Relaxed structures: Pcca BiGaO3(010) on Cm ScAl3N4(010) [wurtzite (11-20)]

1 cell of BiGaO3(010) on 1 of ScAl3N4(010), with [100] along [001]; the film is strained by +3.3% and +2.4% in the plane and −2.2% along its normal. The learned potential PET-MAD placed the film on the substrate, for up to three pairs of terminations. DFT then relaxed up to 6 Å on each side of the interface, with the rest of the substrate held and the rest of the film rigid, and the same atoms of each slab alone.

The interface (36 Al, 16 Bi, 16 Ga, 48 N, 48 O and 12 Sc atoms), relaxed in r2SCAN+rVV10:
176
Lattice="5.592 0 0 0.0003 10.1111 0 0 0 51.84" pbc="T T F"
Sc 2.716 4.989 6.755
N 4.553 9.406 6.835
N 4.642 4.471 7.038
N 2.858 1.934 7.121
N 2.779 6.927 7.116
Al 3.014 0.13 7.205
Al 4.407 7.66 7.239
Al 4.484 2.709 7.332
N 1.727 4.414 8.449
Sc 0.026 10.06 8.431
Al 5.574 5.096 8.528
N 0.006 2.033 8.626
Al 1.829 2.548 8.576
N 0.002 7.06 8.583
Al 1.869 7.601 8.571
N 2.005 9.515 8.569
Sc 2.772 5.04 10.107
N 4.581 9.48 10.107
Al 2.841 0.035 10.175
N 2.82 2.008 10.18
Al 4.686 2.615 10.217
N 4.776 4.523 10.172
N 2.784 7.117 10.195
Al 4.636 7.603 10.201
N 0.002 2.079 11.761
Al 1.863 2.544 11.761
N 1.758 4.414 11.761
Al 0.037 5.108 11.761
N 0.039 7.068 11.761
Al 1.907 7.681 11.761
N 1.998 9.583 11.761
Sc 0.002 10.11 11.761
Al 2.833 0.052 13.362
N 2.835 2.012 13.362
Al 4.702 2.625 13.362
N 4.794 4.527 13.362
Sc 2.797 5.054 13.362
N 2.798 7.134 13.362
Al 4.659 7.6 13.362
N 4.554 9.47 13.362
N 0.002 2.079 14.963
Al 1.863 2.544 14.963
N 1.758 4.414 14.963
Al 0.037 5.108 14.963
N 0.039 7.068 14.963
Al 1.907 7.681 14.963
N 1.998 9.583 14.963
Sc 0.002 10.11 14.963
Al 2.833 0.052 16.563
N 2.835 2.012 16.563
Al 4.702 2.625 16.563
N 4.794 4.527 16.563
Sc 2.797 5.054 16.563
N 2.798 7.134 16.563
Al 4.659 7.6 16.563
N 4.554 9.47 16.563
N 0.002 2.079 18.164
Al 1.863 2.544 18.164
N 1.758 4.414 18.164
Al 0.037 5.108 18.164
N 0.039 7.068 18.164
Al 1.907 7.681 18.164
N 1.998 9.583 18.164
Sc 0.002 10.11 18.164
Al 2.84 0.057 19.735
Al 4.635 7.609 19.744
N 2.83 2.034 19.753
Al 4.702 2.613 19.755
N 4.78 4.518 19.764
Sc 2.775 5.022 19.82
N 2.788 7.094 19.752
N 4.572 9.489 19.789
N 1.974 9.537 21.244
N 0.006 2.05 21.348
Al 1.839 2.565 21.326
N 5.57 7.066 21.345
Al 1.858 7.642 21.331
Al 5.571 5.112 21.375
N 1.724 4.44 21.474
Sc 5.591 10.063 21.457
Al 2.758 0.015 22.847
N 2.866 1.985 22.851
Al 4.679 2.62 22.906
Al 4.523 7.595 22.887
N 4.658 4.513 22.95
N 2.697 7.063 22.974
N 4.446 9.441 23.029
Sc 2.653 4.994 23.211
N 1.677 9.615 24.19
Al 1.903 2.349 24.367
N 5.529 6.997 24.391
Al 1.682 7.81 24.412
N 0.006 2.019 24.452
Al 5.51 5.123 24.491
Sc 5.456 10.108 24.697
N 1.513 4.219 24.783
O 2.423 1.938 26.041
O 4.545 4.812 26.109
O 2.17 7.386 26.085
Bi 4.509 7.377 26.334
Bi 0.349 3.004 26.392
O 5.435 9.325 26.552
Ga 2.846 1.851 27.804
Ga 1.805 7.104 27.845
O 0.15 6.343 27.981
O 4.561 1.394 28.086
Ga 4.462 4.907 28.101
Ga 0.007 9.962 28.243
O 1.461 1.043 28.715
O 3.214 3.503 28.744
O 3.164 6.173 28.676
O 1.239 8.488 28.988
O 0.24 4.076 29.218
O 4.196 9.082 29.238
Bi 5.121 2.42 30.332
Bi 2.163 4.637 30.397
Bi 5.018 7.475 30.355
Bi 2.368 9.715 30.467
O 1.407 2.889 31.528
O 4.209 3.992 31.525
O 3.121 7.947 31.526
O 0.32 9.05 31.526
O 3.66 0.911 32.177
O 0.867 5.97 32.179
Ga 2.264 1.958 32.879
Ga 5.058 4.925 32.88
Ga 2.266 7.015 32.878
Ga 5.06 9.979 32.881
O 0.869 0.909 33.581
O 3.662 5.97 33.584
O 3.119 2.887 34.233
O 0.316 3.998 34.239
O 1.406 7.946 34.227
O 4.205 9.045 34.231
Bi 5.06 2.361 35.397
Bi 2.262 4.517 35.395
Bi 5.06 7.417 35.398
Bi 2.263 9.573 35.39
O 1.407 2.889 36.558
O 4.209 3.992 36.555
O 3.121 7.947 36.557
O 0.32 9.05 36.556
O 3.66 0.911 37.207
O 0.867 5.97 37.21
Ga 2.264 1.958 37.91
Ga 5.058 4.925 37.91
Ga 2.266 7.015 37.909
Ga 5.06 9.979 37.911
O 0.869 0.909 38.611
O 3.662 5.97 38.615
O 3.119 2.887 39.264
O 0.316 3.998 39.27
O 1.406 7.946 39.257
O 4.205 9.045 39.261
Bi 5.082 2.313 40.417
Bi 2.272 4.473 40.429
Bi 5.037 7.368 40.416
Bi 2.254 9.527 40.426
O 1.433 2.845 41.618
O 4.227 3.915 41.601
O 3.092 7.894 41.614
O 0.296 8.973 41.597
O 3.914 1.053 42.162
O 0.611 6.104 42.165
Ga 2.443 1.958 42.886
Ga 2.085 7.009 42.885
Ga 4.973 4.933 42.966
Ga 5.146 9.994 42.962
O 1.302 0.535 43.462
O 3.226 5.589 43.464
O 0.272 4.358 44.428
O 4.256 9.415 44.423
O 2.873 2.737 44.459
O 1.655 7.791 44.458
Bi 2.203 4.557 45.095
Bi 2.325 9.61 45.092

The strained slab of Pcca BiGaO3(010) alone (16 Bi, 16 Ga and 48 O atoms), relaxed in r2SCAN+rVV10:
80
Lattice="5.592 0 0 0.0003 10.1111 0 0 0 33.6" pbc="T T F"
Bi 5.098 2.315 7.117
Bi 4.993 7.369 7.118
O 4.434 4.133 7.749
O 0.065 9.188 7.748
O 1.441 2.508 7.771
O 3.059 7.562 7.772
O 4.076 1.274 8.734
O 0.422 6.329 8.735
Ga 2.331 1.941 9.239
Ga 2.167 6.997 9.239
Ga 4.863 4.915 9.322
Ga 5.228 9.97 9.32
O 1.091 0.786 10.04
O 3.405 5.84 10.041
O 3.094 2.971 10.583
O 0.29 4.016 10.57
O 1.405 8.028 10.582
O 4.21 9.072 10.57
Bi 5.038 2.398 11.763
Bi 2.229 4.552 11.787
Bi 5.053 7.456 11.764
Bi 2.27 9.609 11.786
O 1.393 2.878 12.934
O 4.194 3.982 12.931
O 3.106 7.936 12.932
O 0.305 9.04 12.931
O 3.645 0.901 13.583
O 0.852 5.96 13.585
Ga 2.25 1.948 14.285
Ga 5.044 4.915 14.286
Ga 2.251 7.005 14.284
Ga 5.045 9.969 14.287
O 0.854 0.898 14.987
O 3.647 5.96 14.99
O 3.104 2.877 15.639
O 0.301 3.988 15.645
O 1.391 7.936 15.633
O 4.191 9.035 15.637
Bi 5.045 2.35 16.803
Bi 2.248 4.507 16.801
Bi 5.045 7.407 16.804
Bi 2.248 9.563 16.796
O 1.393 2.878 17.964
O 4.194 3.982 17.961
O 3.106 7.936 17.963
O 0.305 9.04 17.962
O 3.645 0.901 18.613
O 0.852 5.96 18.616
Ga 2.25 1.948 19.316
Ga 5.044 4.915 19.316
Ga 2.251 7.005 19.315
Ga 5.045 9.969 19.317
O 0.854 0.898 20.017
O 3.647 5.96 20.021
O 3.104 2.877 20.669
O 0.301 3.988 20.675
O 1.391 7.936 20.663
O 4.191 9.035 20.667
Bi 5.067 2.303 21.823
Bi 2.257 4.463 21.835
Bi 5.023 7.357 21.822
Bi 2.24 9.517 21.832
O 1.419 2.835 23.024
O 4.212 3.905 23.007
O 3.077 7.883 23.02
O 0.281 8.963 23.003
O 3.9 1.043 23.568
O 0.597 6.094 23.571
Ga 2.428 1.948 24.292
Ga 2.07 6.999 24.291
Ga 4.958 4.923 24.372
Ga 5.132 9.984 24.368
O 1.288 0.525 24.868
O 3.212 5.579 24.87
O 0.257 4.348 25.834
O 4.242 9.405 25.829
O 2.859 2.727 25.865
O 1.641 7.781 25.864
Bi 2.189 4.546 26.501
Bi 2.31 9.6 26.498
